Relaxed surfaces of LaMo6Se8 (R-3)

Miller indices refer to the conventional cell with roughly a = 9.6 Å, c = 12.1 Å. A slab's termination, or an adsorbate's site, needn't be the most stable one. Unless it was free, the lattice is the bulk crystal's, which may come from another functional.

A (11-20) slab (3 La, 18 Mo and 24 Se atoms), relaxed in r2SCAN:
45
Lattice="6.8376 0 0 0.2663 9.7599 0 0 0 31.2341" pbc="T T F"
Se 4.355 5.505 7.772
Se 1.033 5.304 8.914
Mo 3.135 3.864 9.242
Se 5.25 2.396 9.551
Mo 3.176 6.387 9.832
Mo 5.359 4.94 10.093
Se 5.332 7.467 10.595
Se 1.827 2.252 10.651
La 6.657 0.134 11.227
Mo 1.836 4.755 11.372
Mo 3.985 3.232 11.666
Se 1.958 7.37 11.886
Mo 4.144 5.88 12.256
Se 4.18 0.696 12.63
Se 6.17 4.282 12.565
Se 2.754 4.258 13.768
Se 0.823 0.663 13.919
Mo 3.115 8.808 14.066
Se 5.313 7.326 14.307
Mo 3.043 1.658 14.796
Mo 5.168 0.092 14.944
La 0.133 4.88 15.617
Se 1.858 7.239 15.567
Se 5.246 2.521 15.667
Mo 1.936 9.668 16.29
Mo 4.061 8.102 16.439
Se 1.791 2.434 16.927
Mo 3.989 0.952 17.168
Se 6.281 9.097 17.315
Se 4.35 5.502 17.466
Se 2.924 9.063 18.604
Se 0.934 5.478 18.669
Mo 2.96 3.88 18.978
Se 5.146 2.39 19.349
Mo 3.119 6.528 19.569
Mo 5.268 5.005 19.862
La 0.447 9.626 20.007
Se 1.772 2.293 20.639
Se 5.277 7.508 20.584
Mo 1.745 4.82 21.141
Mo 3.928 3.373 21.402
Se 1.854 7.364 21.684
Mo 3.969 5.896 21.992
Se 6.071 4.456 22.32
Se 2.749 4.255 23.462

A (10-11) slab (4 La, 24 Mo and 32 Se atoms), relaxed in r2SCAN:
60
Lattice="6.8376 0 0 0.2663 13.6727 0 0 0 29.3102" pbc="T T F"
Se 5.204 3.04 8.498
Se 5.266 9.615 8.628
Se 1.973 2.16 8.971
La 6.561 0.623 9.399
Se 1.839 8.54 9.427
Mo 3.175 4.232 9.489
Mo 3.144 10.644 9.464
Se 4.303 12.942 9.478
Se 4.594 6.267 9.646
Se 1.058 11.811 10.311
Se 1.074 5.352 10.364
Mo 3.946 1.927 10.573
Mo 4.075 8.629 10.719
Mo 5.412 10.904 10.817
Mo 5.43 4.154 10.858
Mo 1.838 3.133 11.487
Mo 1.906 9.763 11.654
Mo 3.236 12.095 11.739
Mo 3.246 5.372 11.791
Se 6.182 1.875 12.05
Se 6.273 8.729 12.081
Se 2.661 0.998 12.719
Mo 4.105 3.147 12.965
Se 2.897 7.805 12.996
Mo 4.233 9.998 13.037
Se 5.454 12.199 12.97
Se 5.416 5.283 13.102
Se 1.947 4.379 13.802
Se 2.013 11.196 13.834
La 0.326 7.091 14.52
La 0.073 0.007 14.79
Se 5.29 2.719 15.509
Se 5.49 9.575 15.476
Se 1.821 1.814 16.208
Mo 3.132 3.951 16.345
Se 2.049 8.572 16.34
Mo 3.27 10.772 16.273
Se 4.606 12.965 16.314
Se 4.576 6.099 16.591
Se 1.231 12.041 17.229
Se 1.055 5.223 17.26
Mo 3.991 1.726 17.519
Mo 4.268 8.675 17.572
Mo 5.597 11.007 17.656
Mo 5.399 3.965 17.823
Mo 1.807 2.943 18.452
Mo 2.091 9.866 18.493
Mo 3.428 12.142 18.591
Mo 3.291 5.17 18.737
Se 6.163 1.745 18.946
Se 6.446 8.959 19
Se 2.643 0.831 19.664
Mo 4.062 2.866 19.822
Se 3.201 7.829 19.832
Mo 4.36 10.127 19.846
La 0.677 6.474 19.911
Se 5.665 12.23 19.884
Se 5.264 4.937 20.339
Se 2.238 11.155 20.682
Se 2.033 4.058 20.812

A (01-12) slab (3 La, 18 Mo and 24 Se atoms, net moment 0.3 μB), relaxed in r2SCAN:
45
Lattice="6.8376 0 0 0 9.5752 0 0 0 30.4141" pbc="T T F"
Se 4.955 9.557 7.703
Se 1.592 8.349 7.887
Mo 2.813 0.855 8.741
Mo 3.68 8.103 9.313
Se 0.611 1.808 9.695
Se 3.994 3.021 9.653
Mo 4.96 0.654 10.179
Mo 1.416 8.923 10.383
La 0.014 4.652 10.543
Se 5.77 7.729 10.763
Se 2.36 6.541 10.912
Mo 2.678 1.534 11.32
Mo 3.602 8.682 11.925
Se 4.871 1.206 12.74
Se 4.947 4.767 12.665
Se 1.49 3.51 12.82
Se 1.396 9.556 12.823
Mo 2.754 5.647 13.567
Mo 3.702 3.245 14.258
Se 3.99 7.792 14.522
Se 0.562 6.559 14.599
Mo 4.917 5.443 15.096
La 6.571 0 15.207
Mo 1.388 4.132 15.318
Se 5.743 3.016 15.815
Se 2.315 1.783 15.893
Mo 2.603 6.33 16.156
Mo 3.551 3.928 16.847
Se 4.909 0.02 17.591
Se 4.815 6.066 17.594
Se 1.359 4.809 17.749
Se 1.434 8.37 17.674
Mo 2.703 0.893 18.489
Mo 3.627 8.041 19.095
Se 3.945 3.034 19.502
Se 0.535 1.847 19.651
La 6.291 4.923 19.871
Mo 4.889 0.653 20.031
Mo 1.345 8.921 20.235
Se 5.694 7.767 20.719
Se 2.311 6.554 20.761
Mo 2.625 1.472 21.101
Mo 3.492 8.72 21.673
Se 4.713 1.226 22.528
Se 1.35 0.018 22.711

A (21-31) slab (4 La, 24 Mo and 32 Se atoms, net moment 0.9 μB), relaxed in r2SCAN with the first 27 atoms held:
60
Lattice="6.8376 0 0 0.3995 15.4028 0 0 0 30.0668" pbc="T T F"
Mo 4.102 5.08 12.236
Se 1.915 6.584 12.413
Se 1.993 11.532 12.737
Mo 5.588 14.192 12.915
Se 2.697 3.099 13.146
Mo 3.047 0.337 13.197
Mo 4.19 12.089 13.836
Se 4.54 9.328 13.887
Mo 2.048 13.637 14.118
Se 5.244 0.895 14.296
Se 5.322 5.843 14.62
Mo 3.135 7.347 14.797
La 0.133 3.15 15.033
Se 6.395 12.774 15.016
Se 1.108 8.929 15.051
Mo 4.368 14.356 15.27
Se 1.782 0.457 15.447
Se 1.86 5.405 15.771
Mo 5.455 8.066 15.949
Mo 3.314 9.614 16.23
Se 2.963 12.376 16.18
Se 4.407 3.201 16.921
Mo 4.057 5.963 16.87
Mo 1.915 7.511 17.152
Se 5.51 10.171 17.33
Se 5.589 15.119 17.654
Mo 3.002 1.22 17.83
Se 4.444 6.594 7.984
Se 5.192 3.037 8.273
Mo 3.174 4.532 8.647
Se 1.038 5.915 8.928
Se 2.002 2.426 9.093
Mo 5.385 5.096 9.872
La 6.573 1.273 10.104
Mo 3.193 6.522 10.202
Mo 3.947 2.917 10.648
Se 4.11 0.037 10.807
Mo 1.832 4.405 10.938
Se 5.345 7.162 11.323
Se 5.44 11.999 11.522
Mo 3.319 13.451 11.827
Se 6.185 3.555 11.94
Se 1.241 14.878 12.034
La 6.967 9.315 12.357
La 0.555 12.414 17.736
Se 0.99 2.829 18.08
Se 6.248 6.726 18.067
Mo 4.202 8.202 18.252
Se 2.081 9.714 18.53
Se 2.237 14.577 18.916
Mo 5.342 2.011 19.003
Se 2.847 6.265 19.199
Mo 3.196 3.539 19.259
Mo 4.408 15.365 19.952
Mo 1.799 1.404 20.187
Se 5.413 4.095 20.442
Se 6.15 0.692 21.155
Mo 4.043 2.2 21.325
Se 1.941 3.581 21.492
Se 2.837 0.135 22.19
